Relaxed structures from a DFT study of interstitial H near the interface of SiO2 on the polar faces of 4H-SiC

They can include metastable forms and reference structures, such as a clean host or a free molecule. Learned potentials proposed many of the starting structures, and made any amorphous part.

A periodic cell (C91H9O63Si120, charge -1), relaxed in r2SCAN:
283
Lattice="11.0972 0 0 -0.4268 11.089 0 -0.8096 0.6209 25.9901" pbc="T T T"
C 4.056 4.654 0.493
C 4.926 1.654 0.642
C 3.168 7.642 0.617
C 7.958 1.058 0.725
C 1.883 2.399 0.747
C 0.969 5.317 0.717
C 6.156 6.881 0.688
C 8.275 9.042 0.694
C 2.315 10.577 0.746
C 10.848 0.128 0.752
C 10.011 3.068 0.773
C 7.03 3.906 0.763
C 9.181 6.083 0.801
C 0.181 8.306 0.79
C 5.3 9.834 0.771
Si 3.621 2.917 1.228
Si 2.751 5.871 1.163
Si 6.594 2.192 1.339
Si 5.735 5.147 1.283
Si 7.852 7.337 1.344
Si 4.875 8.103 1.324
Si 1.893 8.835 1.334
Si 7.031 10.337 1.262
Si 1.457 0.678 1.37
Si 0.603 3.595 1.374
Si 8.735 4.334 1.379
Si -0.228 6.602 1.425
Si 9.982 9.516 1.369
Si 4.031 11.06 1.354
Si 9.63 1.381 1.485
C 2.748 5.861 3.113
C 1.467 0.685 3.247
C 6.593 2.169 3.222
C 3.617 2.917 3.151
C 0.617 3.626 3.249
C 8.734 4.374 3.248
C 5.727 5.129 3.181
C 7.874 7.336 3.222
C 4.877 8.09 3.204
C 1.904 8.823 3.22
C 9.999 9.538 3.248
C 7.033 10.329 3.179
C 4.033 11.053 3.23
C 9.601 1.404 3.317
C -0.223 6.59 3.275
Si 3.183 1.196 3.848
Si 5.309 3.405 3.833
Si 2.338 4.145 3.813
Si 7.437 5.612 3.846
Si 4.447 6.359 3.816
Si 1.495 7.09 3.844
Si 6.59 8.588 3.83
Si 6.17 0.446 3.853
Si 0.209 1.912 3.912
Si 8.299 2.65 3.88
Si 10.444 4.862 3.883
Si 9.58 7.822 3.882
Si 3.605 9.324 3.859
Si 0.618 10.043 3.874
Si 8.726 10.768 3.891
C 6.17 0.436 5.742
C 3.183 1.191 5.745
C 5.313 3.4 5.729
C 2.341 4.146 5.719
C 7.443 5.614 5.733
C 4.453 6.362 5.715
C 1.492 7.093 5.735
C 6.588 8.584 5.726
C 3.607 9.322 5.749
C 0.201 1.914 5.782
C 8.3 2.65 5.755
C 10.443 4.868 5.757
C 9.582 7.826 5.76
C 0.621 10.047 5.765
C 8.725 10.772 5.769
Si 1.482 0.686 6.401
Si 9.58 1.413 6.383
Si 6.589 2.158 6.368
Si 3.61 2.913 6.375
Si 0.639 3.646 6.375
Si 8.729 4.38 6.368
Si 5.731 5.131 6.354
Si 2.761 5.865 6.379
Si -0.218 6.599 6.368
Si 7.863 7.346 6.362
Si 4.883 8.085 6.371
Si 1.908 8.816 6.389
Si 10.011 9.549 6.4
Si 7.015 10.296 6.393
Si 4.036 11.045 6.385
C 6.589 2.153 8.242
C 0.644 3.645 8.246
C 8.733 4.379 8.238
C 5.729 5.136 8.229
C -0.214 6.605 8.236
C 7.859 7.353 8.233
C 1.481 0.688 8.286
C 9.579 1.41 8.251
C 3.61 2.91 8.262
C 2.758 5.864 8.271
C 4.885 8.084 8.26
C 1.909 8.816 8.274
C 10.014 9.553 8.28
C 7.017 10.3 8.278
C 4.035 11.045 8.274
Si 6.994 3.885 8.836
Si 9.162 6.137 8.829
Si 7.876 0.939 8.914
Si 4.888 1.687 8.915
Si 1.911 2.421 8.922
Si 10.039 3.126 8.851
Si 4.038 4.63 8.908
Si 1.046 5.365 8.904
Si 6.16 6.853 8.9
Si 3.189 7.588 8.93
Si 0.204 8.32 8.914
Si 8.298 9.065 8.909
Si 5.31 9.804 8.921
Si 2.333 10.539 8.922
Si -0.662 11.284 8.913
C 10.049 3.111 10.709
C 6.987 3.883 10.683
C 9.16 6.143 10.671
C 7.882 0.943 10.82
C 4.894 1.705 10.814
C 1.91 2.425 10.826
C 4.046 4.628 10.797
C 1.035 5.355 10.795
C 6.159 6.855 10.794
C 3.193 7.58 10.832
C 0.205 8.313 10.801
C 8.298 9.065 10.799
C 5.308 9.813 10.815
C 2.338 10.54 10.808
C -0.663 11.29 10.801
Si 8.733 4.38 11.107
Si 1.48 0.686 11.42
Si 6.614 2.198 11.44
Si 5.761 5.121 11.415
Si 2.753 5.831 11.435
Si -0.258 6.576 11.406
Si 7.876 7.319 11.402
Si 10.021 9.556 11.41
Si 7.017 10.297 11.446
Si 4.042 11.069 11.42
Si 9.59 1.442 11.459
Si 3.607 2.932 11.488
Si 0.603 3.638 11.461
Si 4.896 8.092 11.506
Si 1.914 8.808 11.473
C 8.734 4.359 12.828
C 1.486 0.678 13.276
C 5.792 5.097 13.295
C 2.74 5.771 13.278
C -0.295 6.526 13.295
C 7.902 7.287 13.293
C 1.848 8.764 13.344
C 10.02 9.568 13.277
C 7.023 10.299 13.334
C 4.093 11.217 13.276
C 9.587 1.459 13.439
C 6.65 2.217 13.372
C 3.588 2.942 13.446
C 0.549 3.618 13.417
C 4.946 8.06 13.415
H 3.89 10.206 13.623
Si 7.615 5.453 13.804
Si 6.209 0.492 13.946
Si 3.171 1.196 13.943
Si 8.364 2.903 13.88
Si 10.189 4.807 13.852
Si 1.443 6.996 13.947
Si 9.604 7.814 13.851
Si 0.634 10.033 13.902
Si 8.732 10.783 13.935
Si 0.229 1.869 14.007
Si 5.354 3.428 13.96
Si 2.245 4.176 14.007
Si 4.451 6.322 13.993
Si 6.649 8.538 13.965
Si 3.345 8.379 14.441
C 8.715 4.418 15.151
H 1.132 6.982 15.383
O 9.539 7.952 15.488
O 6.051 0.438 15.565
O 2.985 1.025 15.576
O 5.516 3.558 15.608
O 2.052 4.449 15.648
O 4.864 6.101 15.602
O 6.985 8.576 15.606
O 0.664 10.21 15.551
O 8.734 10.529 15.573
O 0.455 1.653 15.676
O 3.261 9.064 15.951
Si 8.485 9.014 16.128
Si 1.571 0.53 16.219
H 8.697 4.453 16.238
Si 5.213 4.844 16.546
Si 6.196 0.717 17.132
H 10.409 1.714 17.089
Si 2.418 5.069 17.102
O 2.418 6.685 17.188
O 7.445 1.728 17.331
Si 3.017 8.186 17.313
O 3.9 4.516 17.446
O 6.302 5.207 17.687
O 8.752 8.965 17.703
O 4.884 1.455 17.758
O 1.301 11.456 17.823
O 6 10.36 17.855
O 10.023 1.514 17.956
O 4.485 8.089 17.977
O 1.5 4.484 18.309
O 1.995 8.984 18.285
Si 8.606 2.126 18.379
O 8.722 3.75 18.516
O 8.954 6.476 18.697
Si 5.566 9.039 18.693
Si 8.406 7.989 18.935
Si 1.471 10.333 19.003
O 6.797 8.064 19.074
Si 4.572 2.194 19.167
O 3.007 2.558 19.337
Si 5.9 5.009 19.279
O 5.495 3.461 19.474
Si 8.713 5.063 19.469
Si 1.886 3.662 19.659
O 0.037 10.153 19.713
O 8.166 1.436 19.782
H 4.859 5.916 19.75
O 4.902 9.553 20.065
O 0.538 2.955 20.225
O 7.252 5.21 20.154
O 2.522 10.679 20.215
O 5.01 1.142 20.305
O 9.082 8.591 20.265
O 9.831 4.861 20.615
Si 4.073 10.762 20.71
Si 10.073 9.723 20.844
O 2.418 4.654 20.863
Si 8.648 1.179 21.293
Si -0.512 3.596 21.292
O 9.197 10.976 21.374
O 9.51 2.486 21.733
O 1.047 6.713 21.743
O -0.231 9.045 22.088
O 7.327 0.974 22.226
Si 1.645 5.259 22.159
O 4.501 10.69 22.273
O 0.405 4.23 22.495
Si 0.194 7.65 22.752
Si 5.615 11.551 23.089
O 9.963 6.808 23.192
O 2.53 5.53 23.491
O 5.223 1.6 23.857
O 1.144 7.922 24.042
O 8.829 4.477 24.09
O 4.095 3.721 24.217
O 9.768 2.051 24.311
O 5.076 6.01 24.3
O 3.933 8.201 24.26
O 6.673 8.268 24.268
O 2.377 10.129 24.324
O 8.71 10.39 24.329
O 6.166 10.679 24.32
O -0.003 11.256 24.322
O 2.618 1.599 24.359
Si 9.588 5.893 24.463
Si 3.671 5.199 24.597
Si 4.064 2.229 24.756
Si 5.319 7.532 24.812
Si 2.438 8.576 24.76
Si 7.317 9.687 24.835
Si 1.495 11.335 24.896
Si 9.631 11.643 24.881
Si 8.798 3.14 25.038
O 7.448 2.157 25.316
O -0.096 5.681 25.276
O 8.546 6.783 25.341
H 0.992 3.032 25.642
H 6.252 4.514 25.659
H -0.648 8.881 25.685
H 4.457 10.465 25.669

A periodic cell (C91H9O63Si120, charge -1), relaxed in r2SCAN:
283
Lattice="11.0972 0 0 -0.4268 11.089 0 -0.8096 0.6209 25.9901" pbc="T T T"
C 4.06 4.632 0.499
C 4.932 1.631 0.639
C 3.169 7.622 0.621
C 7.959 1.039 0.728
C 0.971 5.298 0.721
C 6.157 6.86 0.694
C 8.274 9.024 0.694
C 2.316 10.557 0.75
C 10.849 0.108 0.755
C 1.885 2.379 0.751
C 10.012 3.049 0.777
C 7.032 3.887 0.77
C 9.182 6.064 0.807
C 0.182 8.286 0.794
C 5.302 9.812 0.774
Si 3.625 2.894 1.23
Si 2.752 5.85 1.168
Si 6.595 2.172 1.344
Si 5.737 5.127 1.292
Si 7.853 7.318 1.348
Si 4.876 8.082 1.329
Si 1.894 8.815 1.338
Si 7.031 10.318 1.266
Si 1.458 0.658 1.374
Si 0.604 3.576 1.378
Si 8.736 4.315 1.386
Si -0.227 6.582 1.43
Si 9.982 9.496 1.372
Si 4.033 11.039 1.357
Si 9.631 1.362 1.489
C 2.749 5.84 3.118
C 6.592 2.148 3.228
C 3.619 2.895 3.154
C 5.727 5.108 3.188
C 7.874 7.316 3.227
C 4.877 8.069 3.209
C 1.903 8.802 3.223
C 9.999 9.517 3.25
C 7.033 10.309 3.183
C 4.033 11.033 3.232
C 1.467 0.665 3.251
C 9.6 1.385 3.32
C 0.617 3.606 3.253
C 8.734 4.353 3.256
C -0.223 6.569 3.28
Si 5.308 3.384 3.842
Si 2.339 4.121 3.818
Si 4.447 6.338 3.822
Si 1.495 7.069 3.849
Si 6.59 8.568 3.835
Si 6.169 0.426 3.859
Si 3.183 1.175 3.854
Si 0.208 1.893 3.916
Si 8.296 2.63 3.888
Si 10.443 4.841 3.89
Si 7.436 5.592 3.854
Si 9.58 7.801 3.887
Si 3.605 9.303 3.863
Si 0.617 10.023 3.877
Si 8.726 10.748 3.894
C 6.168 0.415 5.747
C 5.311 3.378 5.739
C 2.341 4.12 5.724
C 7.44 5.594 5.741
C 4.452 6.34 5.721
C 1.491 7.07 5.74
C 6.589 8.563 5.729
C 3.182 1.17 5.751
C 0.198 1.896 5.785
C 8.294 2.629 5.765
C 10.441 4.848 5.765
C 9.582 7.805 5.766
C 3.606 9.301 5.752
C 0.62 10.027 5.766
C 8.726 10.753 5.769
Si 1.478 0.668 6.401
Si 9.577 1.394 6.387
Si 6.582 2.135 6.383
Si 3.611 2.889 6.39
Si 0.638 3.626 6.382
Si 8.725 4.359 6.376
Si 5.727 5.11 6.366
Si 2.76 5.838 6.38
Si -0.218 6.577 6.376
Si 7.862 7.326 6.369
Si 4.883 8.064 6.375
Si 1.906 8.796 6.392
Si 10.01 9.53 6.402
Si 7.017 10.277 6.393
Si 4.035 11.023 6.394
C 8.727 4.359 8.248
C 5.723 5.113 8.244
C -0.215 6.583 8.247
C 7.858 7.333 8.239
C 1.474 0.672 8.281
C 9.576 1.393 8.255
C 6.577 2.126 8.26
C 3.611 2.882 8.284
C 0.641 3.627 8.256
C 2.755 5.834 8.266
C 4.884 8.064 8.26
C 1.906 8.796 8.274
C 10.012 9.536 8.281
C 7.02 10.281 8.271
C 4.033 11.018 8.281
Si 6.987 3.858 8.846
Si 9.159 6.117 8.836
Si 7.872 0.917 8.919
Si 1.907 2.399 8.929
Si 10.036 3.108 8.856
Si 4.03 4.606 8.923
Si 1.051 5.346 8.915
Si 6.157 6.836 8.912
Si 3.184 7.556 8.916
Si 0.201 8.303 8.919
Si 8.297 9.047 8.909
Si 5.317 9.786 8.921
Si 2.326 10.525 8.919
Si -0.665 11.267 8.913
Si 4.878 1.644 8.959
C 10.046 3.099 10.714
C 6.978 3.85 10.694
C 9.156 6.123 10.682
C 7.879 0.928 10.827
C 1.901 2.413 10.834
C 4.034 4.601 10.827
C 1.044 5.341 10.822
C 6.146 6.846 10.8
C 3.175 7.528 10.792
C 0.205 8.301 10.801
C 8.303 9.047 10.801
C 5.355 9.8 10.792
C 2.297 10.545 10.786
C -0.674 11.279 10.803
C 4.871 1.629 10.876
Si 8.725 4.358 11.11
Si 1.467 0.678 11.418
Si 5.764 5.108 11.396
Si -0.257 6.572 11.403
Si 7.863 7.304 11.397
Si 10.022 9.539 11.403
Si 7.026 10.281 11.442
Si 9.582 1.429 11.457
Si 6.589 2.156 11.452
Si 3.605 2.887 11.501
Si 0.6 3.625 11.462
Si 2.76 5.838 11.456
Si 4.833 8.126 11.511
Si 1.949 8.811 11.458
Si 4.004 10.913 11.525
H 3.632 9.276 12.129
C 8.735 4.34 12.833
C 1.472 0.679 13.282
C 5.813 5.076 13.283
C -0.292 6.53 13.308
C 7.904 7.272 13.299
C 1.822 8.783 13.338
C 10.004 9.566 13.275
C 7.015 10.281 13.338
C 9.58 1.457 13.436
C 6.62 2.178 13.389
C 0.562 3.629 13.419
C 2.78 5.863 13.368
C 4.025 11.029 13.449
C 3.577 2.928 13.467
C 4.949 8.029 13.459
Si 7.632 5.441 13.807
Si 8.35 2.881 13.886
Si 10.19 4.796 13.858
Si 4.558 6.294 13.943
Si 1.406 7.067 13.921
Si 9.596 7.818 13.855
Si 0.602 10.043 13.909
Si 8.72 10.782 13.934
Si 6.167 0.436 13.979
Si 3.163 1.16 13.983
Si 0.22 1.877 14.001
Si 5.345 3.407 13.964
Si 2.248 4.2 14.045
Si 6.664 8.521 13.986
Si 3.551 9.217 13.971
C 8.716 4.407 15.157
H 1.246 7.092 15.37
O 9.552 7.957 15.492
O 6.098 0.438 15.603
O 2.942 1.057 15.619
O 5.507 3.598 15.606
O 4.774 6.132 15.579
O 7.004 8.572 15.624
O 3.316 8.936 15.633
O 0.652 10.228 15.56
O 8.741 10.535 15.574
O 0.412 1.673 15.672
O 2.007 4.472 15.674
Si 8.503 9.022 16.139
Si 1.52 0.561 16.235
H 8.696 4.448 16.243
Si 5.183 4.884 16.532
H 10.391 1.737 17.087
Si 2.41 5.13 17.105
O 2.461 6.744 17.122
Si 3.084 8.253 17.084
Si 6.228 0.763 17.157
O 7.441 1.814 17.338
O 3.883 4.544 17.438
O 6.28 5.251 17.662
O 8.775 8.976 17.712
O 4.886 1.47 17.754
O 4.546 8.198 17.774
O 1.218 11.514 17.841
O 6.087 10.431 17.901
O 10.014 1.532 17.957
O 2.096 9.105 18.06
O 1.503 4.579 18.335
Si 8.612 2.165 18.391
O 8.744 3.785 18.534
Si 5.579 9.073 18.631
O 8.959 6.495 18.711
Si 8.395 8.002 18.937
Si 1.483 10.321 18.932
O 6.783 8.07 19.035
Si 4.555 2.216 19.157
O 2.99 2.594 19.306
Si 5.883 5.035 19.256
O 5.482 3.485 19.453
Si 8.706 5.09 19.492
O 0.07 10.008 19.65
Si 1.882 3.704 19.657
H 4.838 5.943 19.721
O 8.164 1.464 19.784
O 4.855 9.537 19.99
O 7.229 5.237 20.139
O 0.522 3.006 20.204
O 2.507 10.66 20.169
O 4.973 1.152 20.295
O 9.037 8.603 20.283
O 9.799 4.885 20.661
Si 4.06 10.753 20.668
Si 10.093 9.7 20.814
O 2.433 4.654 20.884
Si 8.672 1.175 21.281
Si -0.52 3.614 21.3
O 9.266 11.001 21.313
O 9.519 2.487 21.737
O 1.052 6.705 21.753
O -0.233 9.032 22.077
O 7.353 0.931 22.212
Si 1.652 5.255 22.177
O 4.521 10.662 22.224
O 0.41 4.227 22.504
Si 0.192 7.643 22.756
Si 5.622 11.522 23.063
O 9.963 6.8 23.199
O 2.533 5.52 23.51
O 5.218 1.571 23.825
O 1.139 7.919 24.046
O 8.834 4.46 24.093
O 4.102 3.7 24.217
O 9.767 2.032 24.315
O 5.082 5.988 24.307
O 3.934 8.178 24.264
O 6.675 8.247 24.273
O 2.387 10.114 24.329
O 8.707 10.376 24.327
O 6.16 10.654 24.303
O -0.001 11.236 24.327
O 2.621 1.581 24.36
Si 9.59 5.878 24.467
Si 3.679 5.177 24.608
Si 4.074 2.204 24.747
Si 5.32 7.511 24.819
Si 2.441 8.559 24.765
Si 7.314 9.671 24.834
Si 1.498 11.317 24.9
Si 9.632 11.625 24.884
Si 8.798 3.122 25.042
O 7.444 2.142 25.318
O -0.093 5.666 25.279
O 8.545 6.762 25.347
H 0.993 3.012 25.646
H 6.254 4.495 25.666
H -0.647 8.859 25.688
H 4.46 10.444 25.672

A periodic cell (C91H9O63Si120, net moment 1 μB), relaxed in r2SCAN:
283
Lattice="11.0972 0 0 -0.4268 11.089 0 -0.8096 0.6209 25.9901" pbc="T T T"
C 4.06 4.634 0.499
C 4.93 1.633 0.641
C 3.17 7.623 0.621
C 7.959 1.039 0.728
C 0.971 5.299 0.72
C 6.157 6.861 0.694
C 8.275 9.025 0.695
C 10.849 0.11 0.755
C 1.884 2.38 0.751
C 10.012 3.05 0.777
C 7.032 3.888 0.77
C 9.182 6.065 0.807
C 0.182 8.287 0.795
C 5.302 9.814 0.776
C 2.316 10.558 0.75
Si 3.624 2.897 1.227
Si 2.752 5.851 1.164
Si 6.594 2.173 1.341
Si 5.737 5.128 1.287
Si 7.853 7.319 1.345
Si 4.876 8.083 1.326
Si 1.894 8.816 1.335
Si 7.032 10.319 1.262
Si 1.458 0.659 1.371
Si 0.604 3.577 1.375
Si 8.736 4.315 1.383
Si -0.227 6.583 1.428
Si 9.982 9.497 1.369
Si 4.032 11.041 1.354
Si 9.632 1.363 1.486
C 2.749 5.841 3.119
C 6.593 2.15 3.228
C 3.619 2.897 3.156
C 5.727 5.11 3.189
C 7.874 7.317 3.228
C 4.877 8.07 3.21
C 1.904 8.803 3.224
C 7.033 10.31 3.184
C 4.033 11.034 3.234
C 1.467 0.667 3.252
C 9.6 1.386 3.322
C 0.617 3.607 3.254
C 8.734 4.354 3.256
C -0.223 6.57 3.282
C 9.999 9.519 3.251
Si 3.183 1.177 3.849
Si 5.308 3.385 3.836
Si 2.339 4.123 3.814
Si 7.437 5.593 3.849
Si 4.447 6.339 3.817
Si 1.495 7.07 3.845
Si 6.591 8.569 3.83
Si 6.17 0.427 3.854
Si 0.209 1.894 3.913
Si 8.297 2.631 3.884
Si 10.444 4.842 3.885
Si 9.581 7.803 3.882
Si 3.605 9.305 3.858
Si 0.618 10.025 3.873
Si 8.725 10.749 3.891
C 6.169 0.416 5.748
C 5.312 3.379 5.739
C 2.341 4.123 5.727
C 7.441 5.595 5.742
C 4.453 6.341 5.723
C 1.492 7.072 5.742
C 6.589 8.564 5.731
C 3.183 1.172 5.753
C 0.199 1.897 5.788
C 8.296 2.631 5.765
C 10.442 4.848 5.765
C 9.584 7.806 5.766
C 3.606 9.302 5.754
C 0.62 10.028 5.768
C 8.724 10.754 5.772
Si 1.48 0.668 6.397
Si 9.578 1.395 6.383
Si 6.585 2.137 6.375
Si 3.611 2.891 6.383
Si 0.638 3.628 6.378
Si 8.726 4.36 6.37
Si 5.728 5.11 6.358
Si 2.761 5.842 6.376
Si -0.217 6.577 6.369
Si 7.863 7.327 6.361
Si 4.884 8.065 6.366
Si 1.906 8.797 6.384
Si 10.01 9.531 6.396
Si 7.016 10.277 6.389
Si 4.036 11.025 6.385
C 8.729 4.359 8.249
C 5.725 5.113 8.243
C -0.214 6.583 8.247
C 7.861 7.334 8.238
C 1.476 0.673 8.286
C 9.576 1.393 8.257
C 6.58 2.128 8.259
C 3.612 2.886 8.284
C 0.643 3.629 8.257
C 2.757 5.84 8.274
C 4.886 8.064 8.262
C 1.905 8.798 8.275
C 10.011 9.537 8.281
C 7.017 10.282 8.28
C 4.034 11.022 8.283
Si 6.991 3.859 8.841
Si 9.161 6.115 8.831
Si 7.874 0.919 8.916
Si 4.882 1.652 8.94
Si 1.908 2.402 8.925
Si 10.038 3.108 8.853
Si 4.033 4.609 8.918
Si 1.051 5.347 8.911
Si 6.163 6.833 8.892
Si 3.187 7.565 8.909
Si 0.197 8.302 8.904
Si 8.296 9.047 8.905
Si 5.311 9.786 8.914
Si 2.328 10.525 8.909
Si -0.665 11.268 8.909
C 10.049 3.098 10.715
C 6.983 3.85 10.693
C 9.16 6.121 10.681
C 7.878 0.926 10.829
C 1.905 2.413 10.833
C 4.037 4.609 10.827
C 1.048 5.344 10.823
C 6.165 6.831 10.791
C 3.185 7.551 10.81
C 0.19 8.296 10.795
C 8.297 9.047 10.802
C 5.331 9.792 10.811
C 2.311 10.537 10.793
C -0.671 11.277 10.803
C 4.879 1.653 10.87
Si 8.73 4.357 11.111
Si 1.466 0.682 11.417
Si 5.769 5.095 11.398
Si -0.259 6.563 11.405
Si 7.88 7.301 11.398
Si 1.898 8.802 11.429
Si 10.014 9.545 11.405
Si 7.027 10.283 11.448
Si 9.585 1.429 11.459
Si 6.604 2.165 11.457
Si 3.6 2.901 11.505
Si 0.601 3.624 11.463
Si 2.761 5.839 11.461
Si 4.893 8.07 11.476
Si 4.019 10.99 11.487
H 3.61 9.293 12.143
C 8.737 4.34 12.836
C 1.474 0.681 13.277
C 5.814 5.079 13.281
C -0.287 6.534 13.309
C 7.903 7.272 13.297
C 1.857 8.792 13.322
C 10.013 9.562 13.275
C 7.02 10.281 13.339
C 9.583 1.455 13.44
C 6.62 2.178 13.392
C 0.563 3.628 13.419
C 2.782 5.86 13.369
C 4.931 8.045 13.441
C 4.022 11.001 13.432
C 3.581 2.925 13.469
Si 7.635 5.44 13.812
Si 8.354 2.881 13.894
Si 10.193 4.794 13.864
Si 4.554 6.293 13.941
Si 1.415 7.066 13.915
Si 9.597 7.818 13.862
Si 0.61 10.052 13.904
Si 8.728 10.781 13.942
Si 6.174 0.433 13.98
Si 3.158 1.157 13.978
Si 0.223 1.877 14.005
Si 5.347 3.411 13.973
Si 6.668 8.527 13.983
Si 2.245 4.197 14.053
Si 3.554 9.216 14.057
C 8.717 4.408 15.162
H 1.261 7.132 15.363
O 9.545 7.954 15.494
O 6.066 0.431 15.596
O 2.952 1.041 15.61
O 5.508 3.616 15.607
O 4.78 6.151 15.572
O 6.996 8.569 15.617
O 0.666 10.222 15.551
O 8.738 10.527 15.577
O 0.424 1.667 15.669
O 1.994 4.479 15.672
O 3.319 8.94 15.677
Si 8.494 9.016 16.148
Si 1.528 0.554 16.239
H 8.697 4.449 16.248
Si 5.181 4.902 16.537
H 10.391 1.746 17.101
Si 2.397 5.124 17.113
O 2.44 6.741 17.119
Si 3.074 8.239 17.134
Si 6.22 0.746 17.159
O 7.443 1.787 17.324
O 3.876 4.555 17.427
O 6.274 5.274 17.664
O 8.762 8.966 17.716
O 4.88 1.45 17.757
O 4.539 8.172 17.804
O 1.227 11.508 17.84
O 6.079 10.403 17.878
O 10.009 1.523 17.961
O 2.084 9.1 18.085
O 1.494 4.567 18.337
Si 8.602 2.154 18.391
O 8.726 3.776 18.519
Si 5.578 9.063 18.648
O 8.954 6.484 18.701
Si 8.394 7.989 18.947
Si 1.476 10.327 18.952
O 6.782 8.064 19.052
Si 4.557 2.211 19.157
O 2.994 2.596 19.296
Si 5.885 5.035 19.262
O 5.493 3.478 19.422
Si 8.706 5.078 19.485
Si 1.88 3.695 19.664
H 4.834 5.93 19.735
O 0.059 10.027 19.657
O 8.151 1.456 19.782
O 4.853 9.549 19.993
O 7.232 5.23 20.14
O 0.527 2.988 20.209
O 2.504 10.668 20.18
O 4.972 1.158 20.303
O 9.049 8.587 20.285
O 9.807 4.87 20.643
Si 4.058 10.761 20.682
Si 10.088 9.698 20.824
O 2.43 4.652 20.883
Si 8.662 1.171 21.283
Si -0.518 3.603 21.3
O 9.245 10.99 21.316
O 9.515 2.48 21.733
O 1.05 6.705 21.752
O -0.229 9.035 22.081
O 7.345 0.934 22.216
Si 1.648 5.254 22.177
O 4.516 10.663 22.234
O 0.407 4.224 22.502
Si 0.193 7.643 22.757
Si 5.619 11.523 23.072
O 9.963 6.8 23.199
O 2.53 5.519 23.509
O 5.218 1.572 23.834
O 1.14 7.917 24.048
O 8.832 4.462 24.094
O 4.102 3.701 24.218
O 9.767 2.033 24.314
O 5.081 5.989 24.308
O 3.936 8.181 24.264
O 6.677 8.246 24.273
O 2.387 10.116 24.329
O 8.708 10.376 24.327
O 6.159 10.654 24.31
O -0.002 11.236 24.327
O 2.618 1.584 24.361
Si 9.59 5.879 24.466
Si 3.677 5.178 24.604
Si 4.07 2.206 24.748
Si 5.321 7.513 24.816
Si 2.441 8.561 24.762
Si 7.316 9.669 24.833
Si 1.498 11.318 24.898
Si 9.632 11.626 24.881
Si 8.798 3.123 25.04
O 7.445 2.142 25.319
O -0.094 5.665 25.28
O 8.548 6.765 25.349
H 0.993 3.013 25.646
H 6.254 4.497 25.666
H -0.647 8.861 25.69
H 4.459 10.446 25.673
